Relaxed surfaces of ZnBiO3 (R3)

Miller indices refer to the conventional cell with roughly a = 5.5 Å, c = 14.6 Å. A slab's termination, or an adsorbate's site, needn't be the most stable one. Unless it was free, the lattice is the bulk crystal's, which may come from another functional.

A (0001) slab (6 Bi, 18 O and 6 Zn atoms), relaxed in r2SCAN with the first 12 atoms held:
30
Lattice="5.5019 0 0 -2.7509 4.7648 0 0 0 28.4994" pbc="T T F"
Zn 0 0 11.495
Bi 0 3.177 12.117
O 3.763 0.024 13.049
O 0.891 1.494 13.049
O 3.599 3.246 13.049
Zn 2.751 1.588 13.867
Bi 0 0 14.721
O 2.135 0.128 15.57
O 4.323 1.785 15.57
O 1.795 2.852 15.57
Zn 0 3.177 16.382
Bi 2.751 1.588 17.004
Bi 0 0 7.282
O 3.658 0.001 8.242
O 0.923 1.597 8.242
O 3.672 3.167 8.242
Zn 0 3.177 9.037
Bi 2.751 1.588 9.632
O -0.687 1.719 10.719
O 1.606 3.311 10.719
O -0.919 4.5 10.719
O 0.817 1.686 18.017
O -1.699 3.214 18.017
O 0.883 4.629 18.017
Zn 0 0 19.222
Bi 0 3.177 19.451
O -0.865 1.521 20.337
O 1.867 3.255 20.337
O -1.001 4.754 20.337
Zn 2.751 1.588 20.48

A (0001) slab (6 Bi, 18 O and 6 Zn atoms), relaxed in r2SCAN with the first 10 atoms held:
30
Lattice="5.5019 0 0 -2.7509 4.7648 0 0 0 28.2674" pbc="T T F"
Bi 0 3.177 12.117
O 1.572 0.196 12.966
O 4.546 1.263 12.966
O 2.135 3.305 12.966
Zn 2.751 1.588 13.778
Bi 0 0 14.4
O 3.599 0.07 15.332
O 1.012 1.613 15.332
O 3.642 3.082 15.332
Zn 0 3.177 16.15
Bi 0 0 7.203
O 1.888 0.028 8.109
O 4.533 1.621 8.109
O 1.832 3.116 8.109
Zn 0 3.177 9.018
Bi 2.751 1.588 9.472
O 0.831 1.696 10.448
O -1.698 3.197 10.448
O 0.866 4.637 10.448
Zn 0 0 11.253
Bi 2.751 1.588 17.004
O -0.672 1.696 17.834
O 1.618 3.334 17.834
O -0.946 4.499 17.834
Zn 0 0 19.015
Bi 0 3.177 19.264
O 0.88 1.53 20.163
O -1.866 3.238 20.163
O 0.986 4.762 20.163
Zn 2.751 1.588 20.388
